Relaxed surfaces of Re4Al6Sr9La6O35 (Immm)

Miller indices refer to the conventional cell with roughly a = 19.3 Å, b = 3.9 Å, c = 20.2 Å. A slab's termination, or an adsorbate's site, needn't be the most stable one. Unless it was free, the lattice is the bulk crystal's, which may come from another functional.

A (101) slab (12 Al, 12 La, 70 O, 8 Re and 18 Sr atoms), relaxed in r2SCAN:
120
Lattice="7.7306 0 0 -1.9326 13.971 0 0 0 29.595" pbc="T T F"
O 0.041 4.438 7.147
O 3.824 4.439 7.15
Sr 1.933 0.059 8.052
Re -0.018 2.924 8.125
Re 3.883 2.925 8.125
O 1.933 2.817 8.16
O 5.798 2.966 8.156
Sr 1.93 5.683 8.218
Sr 5.799 5.654 8.196
O -1.723 12.686 9.086
O 1.724 12.684 9.088
O -0.042 1.435 9.282
O 3.908 1.433 9.278
O -0.017 6.623 9.467
O 3.881 6.625 9.466
O 1.957 9.731 9.634
O 5.773 9.748 9.666
Sr 3.861 11.219 9.775
Sr 0.005 11.099 10.161
O 1.933 0.12 10.619
O 3.866 13.8 10.593
Re 1.952 13.893 10.57
Re 5.779 13.891 10.57
O 5.795 5.236 10.719
O 1.936 5.27 10.714
La 5.783 8.024 10.839
Sr 1.935 2.72 10.936
Sr 5.799 2.691 10.911
Al -0.005 5.458 10.883
Al 3.871 5.454 10.883
La 1.954 8.041 10.856
O 0.011 4.01 12.036
O 1.859 12.5 11.973
O 5.875 12.494 11.965
O -0.058 1.311 12.108
O 3.923 1.321 12.097
O 3.855 4.019 12.055
O -0.012 6.705 12.178
O 3.879 6.714 12.169
O 0.032 9.469 12.178
O 3.833 9.482 12.21
Sr 1.937 0.031 13.23
Sr 5.792 0.039 13.258
Al -0.005 2.621 13.452
Al 3.871 2.613 13.462
O 1.931 2.657 13.485
O 5.8 2.719 13.511
La 1.935 5.307 13.476
La 5.797 5.306 13.479
Al 0 8.039 13.488
O 1.932 7.996 13.524
Al 3.866 8.038 13.494
O 5.799 8.07 13.5
La 5.786 10.64 13.545
La 1.945 10.636 13.554
O 0.024 4.013 14.708
O 3.841 3.992 14.734
O -0.019 12.029 14.726
O 3.882 12.006 14.702
O 3.903 6.642 14.79
O -0.038 6.66 14.805
O -0.017 1.296 14.893
O 3.884 1.273 14.869
O 0.025 9.311 14.861
O 3.841 9.289 14.887
La 1.921 2.667 16.041
La 5.81 2.662 16.05
O 5.797 5.233 16.095
Al -0.001 5.264 16.101
O 1.933 5.307 16.071
Al 3.865 5.264 16.107
La 1.931 7.995 16.119
La 5.799 7.997 16.116
O 1.934 10.646 16.11
O 5.796 10.583 16.084
Al -0.006 10.689 16.133
Al 3.871 10.681 16.143
Sr 5.804 13.264 16.337
Sr 1.928 13.271 16.365
O 0.032 3.82 17.385
O 3.833 3.833 17.418
O -0.014 6.588 17.426
O 3.878 6.597 17.417
O 0.01 9.283 17.54
O -0.058 11.982 17.498
O 3.923 11.991 17.487
O 2.006 0.802 17.622
O 5.721 0.808 17.63
O 3.854 9.292 17.559
La 1.911 5.262 18.739
Al -0.006 7.848 18.712
Al 3.87 7.844 18.712
Sr 1.931 10.582 18.66
Sr 5.797 10.611 18.684
La 5.813 5.278 18.757
O 1.929 8.032 18.881
O 5.801 8.066 18.876
O 1.932 13.183 18.976
Re -0.02 13.38 19.025
Re 3.884 13.382 19.025
O 5.797 13.473 19.002
Sr 3.86 2.204 19.434
Sr 0.004 2.083 19.82
O 5.823 3.555 19.929
O 1.908 3.571 19.961
O -0.016 6.677 20.129
O 3.883 6.679 20.128
O -0.043 11.869 20.317
O 3.908 11.867 20.313
O 2.142 0.618 20.507
O 5.588 0.616 20.509
Sr 1.935 7.619 21.377
Sr 5.797 7.649 21.399
O 5.797 10.336 21.439
O 1.933 10.485 21.435
Re -0.018 10.378 21.47
Re 3.883 10.379 21.47
Sr 1.933 13.243 21.543
O 0.041 8.863 22.445
O 3.824 8.865 22.448

A (101) slab (12 Al, 12 La, 70 O, 8 Re and 18 Sr atoms, net moment 4 μB), relaxed in r2SCAN:
120
Lattice="7.7306 0 0 -1.9326 13.971 0 0 0 29.595" pbc="T T F"
O 0.021 4.532 7.095
O 3.843 4.47 7.138
Sr 1.87 0.16 8.04
O 1.909 2.904 8.135
Re -0.026 3.001 8.098
Re 3.882 2.97 8.105
O 5.811 2.985 8.139
Sr 1.909 5.7 8.2
Sr 5.821 5.704 8.187
O -1.722 12.701 9.14
O 1.672 12.743 9.082
O 3.866 1.495 9.249
O -0.01 1.459 9.282
O 3.869 6.642 9.465
O -0.006 6.669 9.489
O 1.958 9.758 9.673
O 5.77 9.753 9.674
Sr 3.864 11.192 9.92
Sr 0.002 11.105 10.175
Re 1.94 13.916 10.567
O 3.874 13.875 10.551
Re 5.762 13.928 10.556
O 1.908 0.123 10.664
O 1.931 5.281 10.72
O 5.797 5.262 10.71
Sr 1.914 2.745 10.909
Sr 5.81 2.723 10.878
Al -0.006 5.467 10.879
Al 3.869 5.468 10.875
La 1.943 8.034 10.855
La 5.787 8.029 10.851
O 0 4.01 12.032
O 3.862 4.026 12.04
O 1.899 12.494 11.966
O 5.834 12.484 11.983
O -0.055 1.289 12.103
O 3.923 1.323 12.085
O -0.012 6.702 12.191
O 3.876 6.725 12.167
O 0.009 9.475 12.189
O 3.855 9.499 12.21
Sr 1.937 0.03 13.246
Sr 5.794 0.027 13.258
Al -0.006 2.622 13.446
Al 3.872 2.617 13.445
O 1.928 2.659 13.462
O 5.803 2.704 13.493
La 1.934 5.313 13.474
La 5.797 5.307 13.475
Al -0.001 8.042 13.496
O 1.932 8.022 13.511
Al 3.866 8.043 13.495
O 5.798 8.054 13.521
La 5.788 10.652 13.547
La 1.943 10.64 13.564
O 0.023 4.011 14.704
O 3.843 3.99 14.72
O -0.005 12.03 14.738
O 3.868 12.01 14.714
O 3.873 6.64 14.784
O -0.008 6.663 14.811
O -0.003 1.293 14.881
O 3.87 1.272 14.857
O 0.023 9.312 14.875
O 3.842 9.291 14.891
La 1.922 2.662 16.031
La 5.808 2.65 16.048
O 5.798 5.249 16.074
Al 0 5.259 16.1
O 1.933 5.28 16.084
Al 3.866 5.26 16.099
La 1.931 7.99 16.121
La 5.799 7.996 16.12
O 1.937 10.644 16.133
O 5.793 10.598 16.102
Al 3.872 10.68 16.149
Al -0.007 10.685 16.15
Sr 1.928 13.273 16.349
Sr 5.802 13.275 16.337
O 0.01 3.803 17.385
O 3.856 3.827 17.406
O -0.01 6.578 17.428
O 3.877 6.6 17.405
O -0.057 11.98 17.51
O 3.92 12.013 17.492
O 1.966 0.808 17.629
O 5.762 0.819 17.612
O 0.003 9.276 17.555
O 3.866 9.292 17.563
La 1.922 5.268 18.74
La 5.809 5.274 18.744
Al -0.004 7.834 18.721
Al 3.871 7.836 18.716
Sr 1.951 10.557 18.686
Sr 5.786 10.579 18.717
O 1.934 8.021 18.875
O 5.799 8.04 18.885
O 1.957 13.179 18.931
Re 3.901 13.345 19.039
Re -0.007 13.357 19.028
O 5.789 13.398 19.044
Sr 3.863 2.197 19.42
Sr 0.001 2.11 19.675
O 1.907 3.544 19.922
O 5.825 3.55 19.921
O 3.872 6.633 20.106
O -0.004 6.66 20.13
O 0 11.807 20.346
O 3.875 11.843 20.313
O 2.194 0.559 20.513
O 5.587 0.601 20.455
Sr 1.956 7.602 21.395
Sr 5.775 7.598 21.408
Re -0.017 10.332 21.49
Re 3.891 10.301 21.497
O 5.784 10.317 21.456
O 1.957 10.398 21.46
Sr 1.995 13.143 21.555
O 0.023 8.832 22.457
O 3.844 8.77 22.5
